Relaxed structures: Sr2AlO3H

In Sr2AlO3H, every Al atom was replaced by Sc, Ga or In. Each began in the structure of Sr2AlO3H, and the atoms and the lattice relaxed within its symmetry.

Sr2AlO3H (I4mm), relaxed in LDA (SIESTA):
{"group": "I4mm", "cell": {"a": 3.721, "c": 12.527}, "sites": [["Al", "2a", 0, 0, 0.3762], ["H", "2a", 0, 0, 0.197], ["O", "2a", 0, 0, 0.5247], ["O", "4b", 0, 0.5, 0.3566], ["Sr", "2a", 0, 0, 0.0001], ["Sr", "2a", 0, 0, 0.7238]]}

Sr2ScO3H (I4mm), relaxed in PBEsol (our DFT code):
{"group": "I4mm", "cell": {"a": 4.041, "c": 12.598}, "sites": [["H", "2a", 0, 0, 0.1915], ["O", "2a", 0, 0, 0.5339], ["O", "4b", 0, 0.5, 0.3543], ["Sc", "2a", 0, 0, 0.3746], ["Sr", "2a", 0, 0, 0.7274], ["Sr", "2a", 0, 0, 0.9988]]}

Sr2ScO3H (I4mm), relaxed in LDA (SIESTA):
{"group": "I4mm", "cell": {"a": 4.001, "c": 12.516}, "sites": [["H", "2a", 0, 0, 0.192], ["O", "2a", 0, 0, 0.5336], ["O", "4b", 0, 0.5, 0.3541], ["Sc", "2a", 0, 0, 0.3744], ["Sr", "2a", 0, 0, 0.7274], ["Sr", "2a", 0, 0, 0.9993]]}

Sr2GaO3H (I4mm), relaxed in PBEsol (our DFT code):
{"group": "I4mm", "cell": {"a": 3.847, "c": 12.719}, "sites": [["Ga", "2a", 0, 0, 0.3784], ["H", "2a", 0, 0, 0.1926], ["O", "2a", 0, 0, 0.5298], ["O", "4b", 0, 0.5, 0.3552], ["Sr", "2a", 0, 0, 0.7254], ["Sr", "2a", 0, 0, 0.9984]]}

Sr2GaO3H (I4mm), relaxed in LDA (SIESTA):
{"group": "I4mm", "cell": {"a": 3.822, "c": 12.607}, "sites": [["Ga", "2a", 0, 0, 0.378], ["H", "2a", 0, 0, 0.1928], ["O", "2a", 0, 0, 0.5301], ["O", "4b", 0, 0.5, 0.355], ["Sr", "2a", 0, 0, 0.7251], ["Sr", "2a", 0, 0, 0.9988]]}

Sr2InO3H (I4mm), unstable to distortion according to a learned potential, relaxed in PBEsol (our DFT code):
{"group": "I4mm", "cell": {"a": 4.154, "c": 12.546}, "sites": [["H", "2a", 0, 0, 0.1933], ["In", "2a", 0, 0, 0.3705], ["O", "2a", 0, 0, 0.5397], ["O", "4b", 0, 0.5, 0.3533], ["Sr", "2a", 0, 0, 0.7271], ["Sr", "2a", 0, 0, 0.9976]]}

Sr2InO3H (I4mm), unstable to distortion according to a learned potential, relaxed in LDA (SIESTA):
{"group": "I4mm", "cell": {"a": 4.127, "c": 12.454}, "sites": [["H", "2a", 0, 0, 0.1932], ["In", "2a", 0, 0, 0.3702], ["O", "2a", 0, 0, 0.54], ["O", "4b", 0, 0.5, 0.353], ["Sr", "2a", 0, 0, 0.7277], ["Sr", "2a", 0, 0, 0.9979]]}

Sr2ScO3H (I4mm), held on the lattice of Sr2AlO3H, relaxed in r2SCAN (our DFT code):
{"group": "I4mm", "cell": {"a": 3.755, "c": 12.837}, "sites": [["H", "2a", 0, 0, 0.189], ["O", "2a", 0, 0, 0.5364], ["O", "4b", 0, 0.5, 0.3489], ["Sc", "2a", 0, 0, 0.3799], ["Sr", "2a", 0, 0, 0.0063], ["Sr", "2a", 0, 0, 0.7255]]}

Sr2ScO3H (I4mm), held on the lattice of Sr2AlO3H, relaxed in PBEsol (our DFT code):
{"group": "I4mm", "cell": {"a": 3.749, "c": 12.668}, "sites": [["H", "2a", 0, 0, 0.1905], ["O", "2a", 0, 0, 0.5367], ["O", "4b", 0, 0.5, 0.3484], ["Sc", "2a", 0, 0, 0.3792], ["Sr", "2a", 0, 0, 0.0061], ["Sr", "2a", 0, 0, 0.7257]]}

Sr2ScO3H (I4mm), held on the lattice of Sr2AlO3H, relaxed in LDA (SIESTA):
{"group": "I4mm", "cell": {"a": 3.721, "c": 12.527}, "sites": [["H", "2a", 0, 0, 0.1911], ["O", "2a", 0, 0, 0.5366], ["O", "4b", 0, 0.5, 0.3486], ["Sc", "2a", 0, 0, 0.379], ["Sr", "2a", 0, 0, 0.0059], ["Sr", "2a", 0, 0, 0.7251]]}
